Relaxed structures from a DFT study of Al on Hf's site in HfZrO4 (P21)

They can include metastable forms and reference structures, such as a clean host or a free molecule. Learned potentials proposed many of the starting structures, and made any amorphous part.

A periodic cell (AlHf31O128Zr32, charge +1), relaxed in r2SCAN:
192
Lattice="10.1016 -10.1551 -0.0009 -10.1016 -10.1551 0.0009 -10.097 0 -10.5312" pbc="T T T"
Hf -13.974 -15.245 -10.37
Hf -8.935 -15.194 -10.354
Hf -13.984 -10.166 -10.363
Hf -8.926 -10.145 -10.361
Hf -3.886 -10.149 -10.363
O -17.75 -9.359 -10.372
Hf -13.964 -5.057 -10.358
Hf -8.932 -5.072 -10.358
Al -19.237 -10.487 -10.183
O -7.873 -16.906 -9.762
O -12.946 -11.936 -9.829
O -7.901 -11.941 -9.829
O -2.852 -11.946 -9.82
O -12.945 -6.862 -9.82
O -7.901 -6.87 -9.837
O -2.841 -6.882 -9.837
O -7.947 -1.806 -9.802
O -0.101 -8.98 -9.394
O -10.304 -8.879 -9.351
O -10.314 -13.956 -9.315
O -5.247 -13.957 -9.336
O -15.315 -8.87 -9.319
O -5.248 -8.88 -9.342
O -10.297 -3.814 -9.321
O -5.243 -3.81 -9.334
O -10.302 -16.518 -9.123
O -5.223 -16.492 -9.121
O -0.172 -11.456 -9.08
O -15.327 -11.434 -9.133
O -10.279 -11.415 -9.119
O -5.237 -11.419 -9.12
O -10.284 -6.345 -9.13
O -5.231 -6.345 -9.127
O -7.767 -19.538 -8.867
O -12.998 -14.534 -8.606
O -7.95 -14.472 -8.597
O -2.891 -14.521 -8.608
O -12.993 -9.455 -8.605
O -7.94 -9.442 -8.609
O -2.878 -9.432 -8.615
O -7.935 -4.387 -8.602
Zr -8.957 -17.723 -8.095
Zr -13.942 -12.712 -8.067
Zr -8.92 -12.667 -8.052
Zr -3.868 -12.685 -8.059
Zr -13.937 -7.6 -8.057
Zr -8.918 -7.603 -8.067
Zr -3.86 -7.601 -8.08
Zr -8.885 -2.569 -8.027
Zr -11.289 -15.212 -7.718
Zr -6.259 -15.219 -7.738
Zr -16.203 -10.181 -7.688
Zr -11.28 -10.142 -7.728
Zr -6.232 -10.139 -7.733
Zr -1.183 -10.147 -7.746
Zr -11.28 -5.068 -7.731
Zr -6.219 -5.076 -7.728
O -7.228 -17.056 -7.193
O -12.242 -12.002 -7.186
O -7.217 -11.969 -7.17
O -2.162 -11.975 -7.181
O -12.245 -6.909 -7.186
O -7.203 -6.913 -7.186
O -2.161 -6.899 -7.177
O -7.183 -1.808 -7.181
O -9.921 -13.951 -6.654
O -4.88 -13.969 -6.68
O -9.914 -8.881 -6.691
O -4.861 -8.886 -6.687
O 0.199 -8.884 -6.722
O -9.925 -3.818 -6.655
O -4.864 -3.804 -6.661
O -14.934 -8.882 -6.646
O -9.901 -16.491 -6.474
O -4.866 -16.503 -6.469
O -14.926 -11.419 -6.463
O -4.853 -11.427 -6.466
O 0.203 -11.425 -6.457
O -9.896 -6.343 -6.461
O -4.854 -6.34 -6.453
O -9.899 -11.409 -6.427
O 2.808 -9.395 -6.108
O -7.261 -14.484 -5.966
O -2.209 -14.487 -5.969
O -12.291 -9.415 -5.965
O -2.179 -9.405 -5.964
O -7.262 -4.317 -5.969
O -2.203 -4.338 -5.956
O -7.245 -9.407 -5.935
Hf -6.231 -17.76 -5.448
Hf -11.269 -12.689 -5.418
Hf -6.223 -12.709 -5.449
Hf -1.167 -12.696 -5.435
Hf -11.261 -7.614 -5.432
Hf -6.222 -7.611 -5.435
Hf -1.179 -7.602 -5.438
Hf -6.214 -2.549 -5.422
Hf -8.934 -15.218 -5.086
Hf -3.878 -15.241 -5.101
Hf -8.916 -10.151 -5.08
Hf -3.845 -10.159 -5.13
Hf 1.174 -10.154 -5.11
Hf -13.952 -10.142 -5.067
Hf -8.928 -5.078 -5.086
Hf -3.874 -5.088 -5.078
O -2.851 -17.036 -4.573
O -2.828 -11.95 -4.558
O 2.218 -11.936 -4.566
O 2.204 -6.858 -4.568
O -7.846 -11.911 -4.511
O -7.88 -6.861 -4.549
O -2.857 -6.896 -4.542
O -2.832 -1.783 -4.546
O -5.241 -13.965 -4.073
O -0.189 -13.951 -4.058
O -10.259 -8.883 -4.114
O -5.225 -8.905 -4.104
O -0.196 -8.879 -4.09
O 4.837 -8.889 -4.084
O -5.25 -3.822 -4.057
O -0.194 -3.792 -4.052
O -5.235 -16.501 -3.865
O -0.193 -16.491 -3.86
O -5.187 -11.455 -3.889
O -0.168 -11.409 -3.861
O 4.883 -11.429 -3.861
O -0.184 -6.336 -3.867
O -10.252 -11.417 -3.82
O -5.23 -6.369 -3.829
O 2.175 -9.425 -3.391
O -2.889 -19.578 -3.344
O -7.942 -14.487 -3.342
O -2.891 -14.535 -3.345
O 2.159 -14.528 -3.331
O -2.925 -9.463 -3.326
O -2.892 -4.366 -3.34
O -7.927 -9.44 -3.22
Zr -3.864 -17.75 -2.793
Zr -8.915 -12.663 -2.756
Zr -3.831 -12.722 -2.784
Zr 1.183 -12.678 -2.795
Zr -8.938 -7.586 -2.779
Zr -3.884 -7.638 -2.771
Zr 1.182 -7.602 -2.807
Zr -3.86 -2.535 -2.785
Zr -6.182 -10.247 -2.609
Zr -6.239 -15.222 -2.474
Zr -11.279 -10.13 -2.459
Zr -1.186 -10.144 -2.48
Zr 3.867 -10.145 -2.478
Zr -6.246 -5.086 -2.452
Zr -1.183 -5.055 -2.466
Zr -1.182 -15.223 -2.447
O -2.182 -17.027 -1.904
O -2.149 -11.973 -1.919
O 2.889 -11.975 -1.921
O -7.226 -11.919 -1.866
O -2.177 -6.894 -1.926
O 2.877 -6.895 -1.926
O -2.139 -1.845 -1.912
O -7.232 -6.944 -1.836
O -10.055 -8.774 -1.538
O -4.891 -13.961 -1.408
O 0.177 -13.934 -1.392
O -5.135 -8.909 -1.387
O 0.154 -8.872 -1.422
O 5.217 -8.881 -1.417
O -4.877 -3.815 -1.404
O 0.172 -3.767 -1.394
O -4.874 -16.495 -1.199
O 0.191 -16.461 -1.176
O -4.855 -11.429 -1.212
O 0.188 -11.399 -1.196
O 5.247 -11.423 -1.197
O -4.849 -6.356 -1.17
O 0.185 -6.323 -1.204
O -9.91 -11.318 -1.091
O -2.223 -14.453 -0.705
O 2.842 -14.479 -0.698
O -2.278 -9.362 -0.735
O 2.829 -9.401 -0.723
O 7.869 -9.415 -0.702
O -2.201 -4.33 -0.698
O 2.827 -4.31 -0.708
Hf -1.146 -17.822 -0.178
Hf -1.17 -12.68 -0.164
Hf 3.871 -12.686 -0.166
Hf -1.18 -7.599 -0.178
Hf 3.867 -7.614 -0.176
Hf -1.187 -2.532 -0.154
Hf -6.258 -12.692 -0.148
Hf -6.217 -7.526 -0.073

A periodic cell (AlHf31O128Zr32, atomic moments summing to 0.9 μB), relaxed in r2SCAN:
192
Lattice="10.1016 -10.1551 -0.0009 -10.1016 -10.1551 0.0009 -10.097 0 -10.5312" pbc="T T T"
Hf -13.964 -15.243 -10.367
Hf -8.932 -15.207 -10.359
Hf -13.981 -10.156 -10.36
Hf -8.924 -10.142 -10.364
Hf -3.879 -10.144 -10.365
Hf -13.958 -5.057 -10.369
Hf -8.929 -5.065 -10.356
Al -19.046 -10.387 -10.15
O -7.88 -16.969 -9.817
O -12.939 -11.932 -9.822
O -7.897 -11.945 -9.832
O -2.824 -11.927 -9.815
O -12.951 -6.865 -9.835
O -7.905 -6.873 -9.842
O -2.842 -6.876 -9.837
O -7.897 -1.816 -9.824
O -10.208 -19.109 -9.446
O -15.366 -8.884 -9.358
O -10.302 -8.875 -9.353
O -10.303 -13.956 -9.323
O -5.241 -13.955 -9.339
O -5.246 -8.878 -9.339
O -10.295 -3.794 -9.322
O -5.234 -3.81 -9.329
O -10.282 -16.524 -9.127
O -5.231 -16.496 -9.138
O -15.318 -11.429 -9.117
O -10.276 -11.414 -9.123
O -5.229 -11.42 -9.121
O -0.118 -11.424 -9.091
O -10.286 -6.335 -9.133
O -5.232 -6.342 -9.128
O -7.912 -19.677 -8.715
O -12.988 -14.53 -8.605
O -7.942 -14.497 -8.604
O -2.895 -14.523 -8.61
O -13.003 -9.438 -8.616
O -7.941 -9.443 -8.609
O -2.876 -9.428 -8.617
O -7.938 -4.384 -8.603
Zr -8.918 -17.805 -8.132
Zr -13.954 -12.695 -8.058
Zr -8.916 -12.675 -8.061
Zr -3.862 -12.683 -8.064
Zr -13.966 -7.601 -8.067
Zr -8.917 -7.599 -8.072
Zr -3.86 -7.599 -8.079
Zr -8.892 -2.55 -8.037
Zr -1.174 -10.152 -7.766
Zr -11.274 -15.229 -7.73
Zr -6.245 -15.226 -7.741
Zr -16.313 -10.162 -7.738
Zr -11.291 -10.139 -7.74
Zr -6.231 -10.137 -7.734
Zr -11.284 -5.059 -7.736
Zr -6.222 -5.071 -7.728
O -7.213 -17.085 -7.216
O -12.25 -11.987 -7.184
O -7.213 -11.973 -7.181
O -2.15 -11.981 -7.191
O -12.263 -6.9 -7.202
O -7.202 -6.912 -7.195
O -2.16 -6.899 -7.187
O -7.189 -1.832 -7.178
O -9.918 -13.951 -6.663
O -4.877 -13.96 -6.679
O -14.972 -8.881 -6.682
O -9.924 -8.88 -6.708
O -4.868 -8.88 -6.681
O 0.178 -8.887 -6.724
O -9.921 -3.809 -6.66
O -4.861 -3.804 -6.66
O -9.898 -16.498 -6.473
O -4.863 -16.494 -6.473
O -14.944 -11.419 -6.456
O -9.906 -11.41 -6.45
O -4.855 -11.42 -6.461
O 0.199 -11.422 -6.451
O -9.904 -6.339 -6.471
O -4.852 -6.338 -6.462
O -7.256 -14.493 -5.969
O -2.206 -14.483 -5.972
O -12.308 -9.404 -5.982
O -2.193 -9.41 -5.973
O 2.828 -9.406 -6.014
O -7.252 -4.326 -5.965
O -2.194 -4.331 -5.961
O -7.251 -9.405 -5.947
Hf -6.232 -17.764 -5.453
Hf -1.174 -7.606 -5.451
Hf -11.27 -12.686 -5.423
Hf -6.227 -12.697 -5.441
Hf -1.174 -12.686 -5.432
Hf -11.276 -7.607 -5.447
Hf -6.221 -7.607 -5.436
Hf -6.212 -2.535 -5.425
Hf -8.938 -15.221 -5.094
Hf -3.88 -15.227 -5.101
Hf -8.925 -10.155 -5.103
Hf -13.974 -10.141 -5.092
Hf -3.865 -10.143 -5.112
Hf 1.171 -10.149 -5.104
Hf -8.928 -5.07 -5.096
Hf -3.868 -5.079 -5.09
O -2.854 -17.022 -4.579
O -2.847 -11.941 -4.563
O 2.212 -11.937 -4.564
O -7.893 -6.862 -4.575
O -2.853 -6.885 -4.561
O 2.201 -6.863 -4.575
O -2.832 -1.781 -4.551
O -7.877 -11.933 -4.544
O -5.246 -13.95 -4.072
O -0.189 -13.944 -4.064
O -10.261 -8.875 -4.15
O -5.245 -8.887 -4.08
O -0.195 -8.871 -4.088
O 4.843 -8.88 -4.087
O -5.239 -3.804 -4.059
O -0.193 -3.785 -4.052
O -5.234 -16.491 -3.867
O -0.199 -16.482 -3.872
O -5.22 -11.419 -3.859
O -0.177 -11.409 -3.857
O 4.884 -11.42 -3.856
O -5.228 -6.346 -3.851
O -0.187 -6.33 -3.865
O -10.259 -11.407 -3.835
O -2.888 -19.571 -3.36
O -2.891 -14.51 -3.354
O 2.159 -9.436 -3.358
O -7.951 -14.508 -3.338
O 2.156 -14.524 -3.338
O -7.942 -9.446 -3.26
O -2.907 -9.444 -3.337
O -2.889 -4.362 -3.342
Zr -3.864 -17.748 -2.797
Zr -3.856 -12.695 -2.789
Zr 1.185 -12.673 -2.798
Zr -8.912 -12.648 -2.763
Zr -8.943 -7.577 -2.802
Zr -3.88 -7.617 -2.79
Zr 1.18 -7.595 -2.81
Zr -3.847 -2.522 -2.785
Zr -6.239 -15.217 -2.473
Zr -1.187 -15.21 -2.455
Zr -6.226 -10.203 -2.505
Zr -11.279 -10.125 -2.47
Zr -1.185 -10.135 -2.475
Zr 3.865 -10.141 -2.478
Zr -6.237 -5.068 -2.465
Zr -1.178 -5.038 -2.458
O -2.196 -16.996 -1.912
O -7.179 -12.01 -1.923
O -2.16 -11.966 -1.917
O 2.895 -11.979 -1.922
O -7.214 -6.925 -1.901
O -2.17 -6.887 -1.927
O 2.883 -6.903 -1.931
O -2.119 -1.837 -1.909
O -10.1 -8.73 -1.589
O -4.871 -13.963 -1.409
O 0.181 -13.929 -1.397
O -5 -8.891 -1.405
O 0.164 -8.862 -1.418
O 5.215 -8.876 -1.42
O -4.869 -3.804 -1.407
O 0.188 -3.748 -1.386
O -4.874 -16.493 -1.196
O 0.198 -16.45 -1.193
O -4.862 -11.42 -1.186
O 0.19 -11.397 -1.197
O 5.255 -11.419 -1.197
O -4.857 -6.342 -1.189
O 0.19 -6.312 -1.206
O -9.864 -11.276 -1.084
O -2.211 -14.453 -0.701
O 2.846 -14.483 -0.702
O -2.242 -9.378 -0.722
O 2.84 -9.408 -0.71
O 7.856 -9.399 -0.715
O -2.189 -4.314 -0.695
O 2.848 -4.342 -0.696
O -7.545 -9.44 -0.566
Hf -1.144 -17.806 -0.188
Hf -6.235 -12.706 -0.152
Hf -1.171 -12.677 -0.167
Hf 3.877 -12.686 -0.171
Hf -1.178 -7.594 -0.18
Hf 3.871 -7.61 -0.177
Hf -1.134 -2.475 -0.152
Hf -6.233 -7.564 -0.145

A periodic cell (AlHf31O128Zr32, charge -1), relaxed in r2SCAN:
192
Lattice="10.1016 -10.1551 -0.0009 -10.1016 -10.1551 0.0009 -10.097 0 -10.5312" pbc="T T T"
Hf -13.956 -15.251 -10.366
Hf -8.935 -15.21 -10.363
Hf -13.986 -10.152 -10.365
Hf -8.927 -10.139 -10.366
Hf -3.874 -10.149 -10.359
Hf -13.971 -5.079 -10.378
Hf -8.923 -5.057 -10.355
Al -18.799 -10.445 -10.258
O -7.906 -17.015 -9.839
O -12.941 -11.939 -9.827
O -7.895 -11.942 -9.837
O -2.809 -11.928 -9.826
O -12.953 -6.874 -9.837
O -7.908 -6.876 -9.845
O -2.845 -6.881 -9.834
O -7.849 -1.872 -9.831
O -5.239 -13.963 -9.347
O -10.297 -13.935 -9.331
O -15.366 -8.893 -9.338
O -10.301 -8.867 -9.347
O -5.256 -8.881 -9.34
O -0.28 -8.836 -9.287
O -10.296 -3.775 -9.323
O -5.225 -3.817 -9.333
O -10.269 -16.469 -9.134
O -5.24 -16.51 -9.134
O -15.319 -11.427 -9.125
O -10.277 -11.404 -9.132
O -5.227 -11.43 -9.131
O -0.07 -11.373 -9.147
O -10.286 -6.328 -9.136
O -5.231 -6.348 -9.126
O -7.996 -19.699 -8.683
O -12.985 -14.525 -8.607
O -7.939 -14.504 -8.612
O -2.901 -14.533 -8.613
O -2.922 -9.463 -8.594
O -13 -9.439 -8.62
O -7.944 -9.442 -8.615
O -7.948 -4.393 -8.597
Zr -8.948 -17.816 -8.127
Zr -13.961 -12.686 -8.059
Zr -8.916 -12.673 -8.067
Zr -3.852 -12.686 -8.071
Zr -13.982 -7.605 -8.071
Zr -8.918 -7.595 -8.073
Zr -3.859 -7.611 -8.072
Zr -8.907 -2.53 -8.048
Zr -16.365 -10.151 -7.754
Zr -1.152 -10.124 -7.78
Zr -11.274 -15.223 -7.731
Zr -6.243 -15.239 -7.747
Zr -11.293 -10.137 -7.744
Zr -6.229 -10.141 -7.74
Zr -11.289 -5.055 -7.74
Zr -6.227 -5.07 -7.731
O -7.218 -17.096 -7.218
O -12.257 -11.982 -7.186
O -7.209 -11.976 -7.19
O -2.131 -11.998 -7.216
O -12.267 -6.898 -7.203
O -7.204 -6.909 -7.199
O -2.162 -6.897 -7.187
O -7.193 -1.843 -7.187
O -9.918 -13.95 -6.666
O -4.876 -13.96 -6.683
O -14.985 -8.884 -6.684
O -9.928 -8.875 -6.701
O -4.876 -8.876 -6.673
O 0.189 -8.882 -6.66
O -9.919 -3.802 -6.667
O -4.863 -3.803 -6.666
O -9.91 -16.495 -6.469
O -4.864 -16.496 -6.469
O -14.954 -11.417 -6.462
O -9.91 -11.413 -6.469
O -4.849 -11.417 -6.471
O 0.201 -11.416 -6.469
O -9.909 -6.335 -6.475
O -4.857 -6.339 -6.46
O -7.254 -14.496 -5.969
O -2.206 -14.483 -5.974
O -12.315 -9.403 -5.984
O -7.254 -9.405 -5.979
O -2.203 -9.405 -5.978
O 2.836 -9.417 -5.993
O -7.248 -4.331 -5.963
O -2.197 -4.327 -5.959
Hf -6.237 -17.768 -5.457
Hf -11.268 -12.682 -5.428
Hf -6.222 -12.687 -5.44
Hf -1.176 -12.681 -5.446
Hf -11.282 -7.603 -5.45
Hf -6.227 -7.611 -5.433
Hf -1.179 -7.609 -5.442
Hf -6.213 -2.534 -5.43
Hf -8.935 -15.223 -5.096
Hf -3.882 -15.225 -5.103
Hf -13.981 -10.143 -5.098
Hf -8.929 -10.144 -5.113
Hf -3.883 -10.138 -5.102
Hf 1.163 -10.141 -5.101
Hf -8.929 -5.069 -5.098
Hf -3.872 -5.074 -5.092
O -2.857 -17.023 -4.58
O -7.897 -11.947 -4.569
O -2.849 -11.938 -4.577
O 2.21 -11.94 -4.568
O -7.901 -6.859 -4.586
O -2.857 -6.876 -4.561
O 2.196 -6.87 -4.575
O -2.84 -1.788 -4.557
O -5.248 -13.953 -4.076
O -0.191 -13.942 -4.072
O -10.291 -8.873 -4.13
O -5.256 -8.874 -4.066
O -0.203 -8.869 -4.065
O 4.845 -8.88 -4.085
O -5.236 -3.799 -4.061
O -0.194 -3.784 -4.055
O -5.233 -16.496 -3.866
O -0.196 -16.483 -3.873
O -10.274 -11.403 -3.854
O -5.238 -11.41 -3.865
O -0.18 -11.408 -3.867
O 4.884 -11.42 -3.856
O -5.232 -6.337 -3.856
O -0.189 -6.326 -3.86
O -2.888 -19.584 -3.354
O -2.892 -14.507 -3.36
O -7.962 -9.444 -3.358
O 2.155 -9.438 -3.353
O -7.954 -14.519 -3.337
O 2.157 -14.522 -3.343
O -2.903 -9.439 -3.344
O -2.888 -4.359 -3.342
Zr -3.862 -17.755 -2.798
Zr -3.873 -12.672 -2.811
Zr 1.185 -12.674 -2.804
Zr -8.911 -12.645 -2.782
Zr -8.946 -7.598 -2.805
Zr -3.886 -7.61 -2.789
Zr 1.176 -7.592 -2.808
Zr -3.839 -2.521 -2.785
Zr -6.24 -15.222 -2.477
Zr -1.189 -15.209 -2.465
Zr -11.264 -10.112 -2.462
Zr -1.19 -10.132 -2.474
Zr 3.866 -10.142 -2.479
Zr -6.237 -5.076 -2.46
Zr -6.295 -10.161 -2.441
Zr -1.18 -5.033 -2.448
O -2.196 -17.003 -1.918
O -7.164 -12.041 -1.939
O -2.158 -11.973 -1.93
O 2.897 -11.98 -1.926
O -7.218 -6.93 -1.931
O -2.171 -6.883 -1.924
O 2.889 -6.912 -1.934
O -2.099 -1.828 -1.914
O -10.072 -8.743 -1.539
O -4.855 -13.972 -1.418
O 0.177 -13.929 -1.406
O -4.926 -8.9 -1.404
O 0.171 -8.86 -1.411
O 5.217 -8.88 -1.418
O -4.866 -3.81 -1.412
O 0.196 -3.748 -1.386
O -4.87 -16.499 -1.198
O 0.195 -16.449 -1.203
O -4.84 -11.428 -1.2
O 0.193 -11.396 -1.206
O 5.259 -11.425 -1.2
O -4.88 -6.362 -1.19
O 0.192 -6.312 -1.203
O -9.792 -11.288 -1.126
O -2.202 -14.465 -0.699
O 2.845 -14.484 -0.706
O -7.369 -9.509 -0.678
O -2.223 -9.392 -0.713
O 2.842 -9.411 -0.711
O 7.864 -9.402 -0.707
O 2.866 -4.364 -0.694
O -2.193 -4.309 -0.693
Hf -1.144 -17.79 -0.177
Hf -6.184 -12.721 -0.177
Hf -1.174 -12.673 -0.175
Hf 3.88 -12.693 -0.173
Hf -6.29 -7.668 -0.176
Hf -1.18 -7.595 -0.18
Hf 3.872 -7.61 -0.177
Hf -1.104 -2.451 -0.158

A periodic cell (AlHf15O64Zr16, charge +1), relaxed in r2SCAN:
96
Lattice="-0.0046 0 10.5321 10.0993 0 5.2652 -0.0023 10.1551 5.266" pbc="T T T"
O 0.133 1.268 1.114
Zr 1.08 2.703 2.507
O 2.859 3.256 3.332
O 0.166 1.311 3.794
O 5.242 1.264 3.893
O 0.19 6.43 3.909
O 0.182 3.873 4.067
O 2.756 0.764 4.339
O 7.93 0.737 4.593
O 2.854 5.868 4.572
Hf 3.865 2.536 5.083
Hf 1.162 0.021 5.435
Hf 6.235 0.028 5.458
Hf 1.19 5.117 5.471
O 2.2 3.304 5.942
O 7.241 3.263 5.97
O 2.263 8.202 6.064
O 4.846 1.278 6.467
O 4.891 6.334 6.464
O 2.121 9.59 6.583
O 4.86 3.811 6.679
O 2.198 0.768 7.097
O 7.259 0.76 7.173
O 2.15 5.796 7.211
O 7.213 5.793 7.188
Zr 1.192 2.579 7.717
Zr 6.226 2.571 7.748
Zr 6.28 7.605 7.744
Zr 1.124 7.659 7.787
Zr 3.838 0.03 8.082
Zr 3.865 5.114 8.072
Zr 8.903 5.167 8.116
Zr 3.951 10.042 8.101
O 2.87 3.311 8.614
O 7.927 3.295 8.622
O 7.995 8.326 8.623
O 2.922 8.269 8.657
O 0.132 1.327 9.043
O 5.24 6.366 9.148
O 5.189 1.283 9.153
O 0.177 6.37 9.161
O 5.236 3.824 9.34
O 5.258 8.909 9.31
O 0.185 3.832 9.357
O 0.181 8.918 9.367
O 7.88 0.765 9.833
O 2.7 0.856 9.762
O 2.853 5.811 9.876
O 7.896 5.849 9.855
Al 1.082 0.254 10.367
Hf 3.828 2.564 10.35
Hf 8.895 2.557 10.359
Hf 3.874 7.609 10.397
Hf 8.973 7.688 10.419
Hf 6.212 0.032 10.706
Hf 1.159 5.11 10.712
Hf 6.221 5.086 10.708
O 7.232 3.27 11.25
O 7.214 8.365 11.224
O 2.177 3.284 11.287
O 2.212 8.392 11.262
O 9.893 1.28 11.686
O 4.728 1.245 11.768
O 4.847 6.345 11.755
O 9.906 6.341 11.758
O 4.855 3.81 11.942
O 9.911 3.816 11.941
O 4.859 8.91 11.935
O 9.768 8.797 12.013
O 7.154 0.723 12.471
O 2.133 5.799 12.486
O 7.206 5.783 12.465
Zr 6.204 2.561 13.015
Zr 6.251 7.64 12.98
Zr 1.195 7.668 13.047
Zr 8.89 0.023 13.315
Zr 3.849 5.089 13.323
Zr 8.911 5.091 13.347
Zr 8.928 10.141 13.308
O 7.915 3.256 13.909
O 7.918 8.338 13.919
O 2.909 8.36 13.923
O 5.252 6.348 14.395
O 5.202 3.811 14.607
O 5.284 8.91 14.582
O 0.266 9.024 14.702
O 7.903 5.829 15.121
Hf 8.935 2.539 15.631
Hf 4.01 7.589 15.583
Hf 8.914 7.631 15.658
Hf 6.237 5.047 15.971
O 7.269 8.402 16.532
O 9.904 6.386 17.034
O 9.845 3.851 17.212
O 4.886 8.843 17.176
O 9.942 8.917 17.238

A periodic cell (AlHf15O64Zr16, charge +1), relaxed in r2SCAN:
96
Lattice="-0.0046 0 10.5321 10.0993 0 5.2652 -0.0023 10.1551 5.266" pbc="T T T"
O 2.05 0.684 1.837
Zr 1.281 2.532 2.499
Zr 3.808 0.016 2.781
O 2.908 3.267 3.36
O 0.026 1.28 3.653
O 5.171 1.269 3.858
O 0.178 6.372 3.902
O 0.209 3.814 4.08
O 2.742 0.82 4.498
O 7.858 0.805 4.525
O 2.854 5.817 4.583
Hf 3.891 2.548 5.117
Hf 6.225 0.018 5.443
Hf 1.157 5.133 5.442
O 2.204 3.33 5.959
O 7.201 3.326 5.996
O 2.231 8.311 6
O 4.877 1.271 6.465
O 4.849 6.358 6.501
O 4.834 3.817 6.698
O 7.333 0.839 7.13
O 2.173 0.771 7.161
O 2.123 5.786 7.226
O 7.216 5.816 7.205
Zr 1.21 2.627 7.65
Zr 6.198 2.567 7.764
Zr 6.214 7.62 7.766
Zr 1.173 7.667 7.778
Zr 3.841 5.093 8.095
Zr 8.909 5.068 8.101
O 2.859 3.243 8.634
O 7.874 3.315 8.658
O 7.944 8.342 8.67
O 2.872 8.361 8.656
O 0.078 1.319 8.987
O 5.204 1.252 9.122
O 5.214 6.347 9.149
O 0.179 6.369 9.16
O 0.174 3.831 9.321
O 5.243 8.899 9.349
O 5.196 3.798 9.362
O 0.157 8.878 9.406
O 2.826 0.603 9.851
O 7.84 0.728 9.85
O 2.82 5.847 9.854
O 7.906 5.863 9.85
Hf 8.902 2.53 10.325
O 0.298 1.242 10.445
Hf 3.82 2.478 10.362
Hf 3.882 7.627 10.388
Hf 8.991 7.713 10.39
Hf 1.183 5.045 10.715
Hf 6.244 5.056 10.7
Hf 1.182 10.127 10.727
O 7.244 3.261 11.242
O 2.235 3.321 11.27
O 2.224 8.405 11.28
O 7.334 8.461 11.328
O 4.812 1.266 11.747
O 9.913 1.272 11.688
O 4.859 6.351 11.739
O 9.898 6.448 11.769
O 9.894 3.858 11.916
O 4.887 8.89 11.94
O 4.87 3.807 11.961
O 10.014 9.082 11.954
O 7.177 0.719 12.463
O 2.151 5.782 12.48
O 7.2 5.797 12.455
Zr 6.197 2.551 13.005
Zr 6.197 7.599 12.998
Zr 1.198 7.62 13.063
Zr 3.87 5.094 13.332
Zr 8.921 5.139 13.333
Zr 8.788 10.008 13.402
Zr 3.816 10.145 13.362
O 7.895 3.321 13.869
O 2.934 8.274 13.874
O 7.923 8.238 13.951
O 5.238 6.337 14.415
O 5.231 3.809 14.629
O 5.269 8.869 14.61
O 0.293 8.956 14.662
O 7.904 5.783 15.136
Hf 8.79 2.629 15.557
Hf 3.889 7.604 15.643
Hf 8.924 7.56 15.709
Hf 6.2 5.096 15.992
Al 1.414 9.889 16.031
Hf 6.176 10.147 15.994
O 7.268 8.383 16.566
O 9.904 6.267 17.039
O 9.871 3.608 17.226
O 4.854 8.886 17.227
O 9.921 8.84 17.251
Zr 8.842 10.092 18.565

A periodic cell (AlHf15O64Zr16, charge +1), relaxed in HSE06:
96
Lattice="-0.0046 0 10.5321 10.0993 0 5.2652 -0.0023 10.1551 5.266" pbc="T T T"
O 2.336 0.788 1.659
Zr 1.137 2.584 2.422
O 2.839 3.28 3.331
O 0.171 1.278 3.762
O 5.259 1.258 3.833
O 0.178 6.391 3.848
O 0.18 3.829 4.03
O 2.814 0.769 4.421
O 7.904 0.734 4.542
O 2.831 5.847 4.535
Hf 3.857 2.541 5.061
Hf 1.171 5.081 5.429
Al 0.96 9.812 5.618
O 7.233 3.241 5.976
O 2.207 3.296 5.964
O 2.145 8.35 6
O 4.864 1.234 6.402
O 9.998 1.167 6.388
O 4.867 6.324 6.45
O 4.866 3.775 6.692
O 7.199 0.719 7.192
O 2.183 5.781 7.188
O 7.229 5.797 7.164
O 2.209 0.749 7.25
Zr 6.225 2.522 7.721
Zr 1.165 2.567 7.723
Zr 6.268 7.585 7.716
Zr 1.214 7.585 7.757
Zr 8.912 0.005 8.045
Zr 3.871 5.047 8.053
Zr 8.914 5.101 8.058
Zr 3.993 10.117 8.083
O 7.9 3.286 8.593
O 7.952 8.319 8.604
O 2.884 8.374 8.617
O 2.85 3.228 8.681
O 0.042 1.389 8.939
O 4.96 1.24 9.11
O 5.227 6.328 9.091
O 0.167 6.364 9.13
O 5.239 3.796 9.338
O 0.188 3.851 9.335
O 5.259 8.876 9.307
O 0.186 8.908 9.359
O 7.839 0.793 9.768
O 2.837 5.845 9.795
O 7.913 5.823 9.802
Hf 8.915 2.547 10.333
Hf 3.879 7.582 10.345
Hf 3.882 2.622 10.442
Hf 8.928 7.62 10.366
O 2.43 0.796 10.729
Hf 1.165 5.112 10.703
Hf 6.248 5.078 10.688
Hf 6.272 10.145 10.679
Hf 1.195 10.152 10.69
O 7.25 3.285 11.237
O 2.226 3.414 11.305
O 2.27 8.427 11.282
O 7.267 8.356 11.252
O 9.948 1.266 11.63
O 4.888 1.27 11.727
O 4.876 6.332 11.715
O 9.92 6.342 11.741
O 4.879 3.805 11.943
O 9.904 3.812 11.93
O 4.92 8.841 11.918
O 9.936 8.857 11.999
O 7.24 0.744 12.43
O 7.235 5.795 12.442
O 2.188 5.902 12.443
Zr 6.268 2.548 12.995
Zr 6.27 7.575 13.018
Zr 1.193 7.656 13.04
Zr 3.92 10.06 13.169
Zr 8.928 0.02 13.309
Zr 3.837 5.086 13.315
Zr 8.924 5.08 13.339
O 7.901 3.307 13.899
O 2.852 8.435 13.934
O 7.933 8.354 13.883
O 5.196 6.337 14.36
O 5.201 3.803 14.584
O 5.241 8.875 14.573
O 0.184 9.004 14.707
O 7.877 5.854 15.073
Hf 8.963 2.489 15.604
Hf 3.842 7.614 15.639
Hf 8.923 7.62 15.633
Hf 6.229 5.042 15.949
Hf 6.22 10.144 15.951
O 7.26 8.388 16.515
O 9.903 6.356 17.014
O 9.896 3.791 17.201
O 4.878 8.863 17.199
O 9.965 8.89 17.247
